Relaxed surfaces of CaPd2Au3 (P6/mmm)

Miller indices refer to the conventional cell with roughly a = 5.5 Å, c = 4.6 Å. A slab's termination, or an adsorbate's site, needn't be the most stable one. Unless it was free, the lattice is the bulk crystal's, which may come from another functional.

A (10-10) slab (6 Au, 2 Ca and 4 Pd atoms), relaxed in RPBE with the first 6 atoms held:
12
Lattice="4.6431 0 0 0 5.5582 0 0 0 23.0425" pbc="T T F"
Au 2.322 2.779 6.147
Ca 0 0 6.644
Pd 0 2.779 7.767
Au 2.322 1.39 8.667
Au 2.322 4.169 8.667
Pd 0 0 9.469
Ca 0 2.779 10.996
Au 2.322 0 11.113
Pd 0 0 12.851
Au 2.322 1.408 13.522
Au 2.322 4.151 13.522
Pd 0 2.779 13.785

A (10-10) slab (6 Au, 2 Ca and 4 Pd atoms), relaxed in RPBE with the first 6 atoms held:
12
Lattice="4.6431 0 0 0 5.5582 0 0 0 23.0425" pbc="T T F"
Pd 0 2.779 6.693
Au 2.322 1.409 7.053
Au 2.322 4.149 7.053
Pd 0 0 7.709
Au 2.322 0 9.469
Ca 0 2.779 9.469
Pd 0 0 11.005
Au 2.322 1.392 11.929
Au 2.322 4.166 11.929
Pd 0 2.779 12.808
Ca 0 0 13.878
Au 2.322 2.779 14.439

A (10-10) slab with CO added as an adsorbate (12 Au, 1 C, 4 Ca, 1 O and 8 Pd atoms), relaxed in RPBE with the first 12 atoms held:
26
Lattice="4.6431 5.5582 0 -4.6431 5.5582 0 0 0 23.0425" pbc="T T F"
Au -2.322 2.779 6.147
Au 2.322 2.779 6.147
Ca 0 0 6.644
Ca 0 5.558 6.644
Pd 0 2.779 7.767
Pd 0 8.337 7.767
Au -2.322 4.169 8.667
Au 2.322 4.169 8.667
Au -2.322 6.948 8.667
Au 2.322 6.948 8.667
Pd 0 0 9.469
Pd 0 5.558 9.469
Ca 0.001 8.347 10.997
Ca 0.001 2.739 11.106
Au -2.384 5.557 11.111
Au 2.384 5.558 11.111
Pd 0.002 5.533 12.76
Pd 0.003 0.029 13.278
Au -2.264 4.119 13.479
Au 2.269 4.119 13.476
Au -2.248 6.956 13.52
Au 2.253 6.956 13.52
Pd 0.003 8.368 13.817
Pd 0.003 2.722 14.159
C 0 0.939 15.095
O -0.001 0.615 16.223

A (10-10) slab with CO added as an adsorbate (12 Au, 1 C, 4 Ca, 1 O and 8 Pd atoms), relaxed in RPBE with the first 12 atoms held:
26
Lattice="4.6431 5.5582 0 -4.6431 5.5582 0 0 0 23.0425" pbc="T T F"
Pd 0 2.779 6.693
Pd 0 8.337 6.693
Au -2.322 4.149 7.053
Au 2.322 4.149 7.053
Au -2.322 6.967 7.053
Au 2.322 6.967 7.053
Pd 0 0 7.709
Pd 0 5.558 7.709
Ca 0 2.779 9.469
Au -2.322 5.558 9.469
Au 2.322 5.558 9.469
Ca 0 8.337 9.469
Pd 0 5.56 10.984
Pd 0 11.114 10.984
Au -2.32 4.164 11.912
Au 2.323 6.952 11.912
Au 2.321 4.189 11.993
Au -2.322 6.927 11.993
Pd -0.013 2.779 12.729
Pd 0.014 8.337 12.726
Ca 0.001 5.56 13.835
Ca 0.001 11.114 13.835
Au -2.321 2.779 14.429
Au -2.315 8.337 14.404
C -2.313 8.337 16.351
O -2.301 8.337 17.512

A (10-10) slab (12 Au, 4 Ca and 8 Pd atoms), relaxed in RPBE with the first 12 atoms held:
24
Lattice="4.6431 5.5582 0 -4.6431 5.5582 0 0 0 23.0425" pbc="T T F"
Au -2.322 2.779 6.147
Au 2.322 2.779 6.147
Ca 0 0 6.644
Ca 0 5.558 6.644
Pd 0 2.779 7.767
Pd 0 8.337 7.767
Au -2.322 4.169 8.667
Au 2.322 4.169 8.667
Au -2.322 6.948 8.667
Au 2.322 6.948 8.667
Pd 0 0 9.469
Pd 0 5.558 9.469
Ca 0.003 2.783 10.997
Ca 0.003 8.34 11.006
Au -2.324 5.561 11.114
Au 2.323 5.56 11.114
Pd -0.001 0.007 12.86
Pd -0.001 5.567 12.851
Au -2.322 4.16 13.524
Au 2.318 4.16 13.524
Au -2.321 6.975 13.517
Au 2.318 6.975 13.518
Pd -0.002 2.783 13.789
Pd -0.002 8.35 13.799
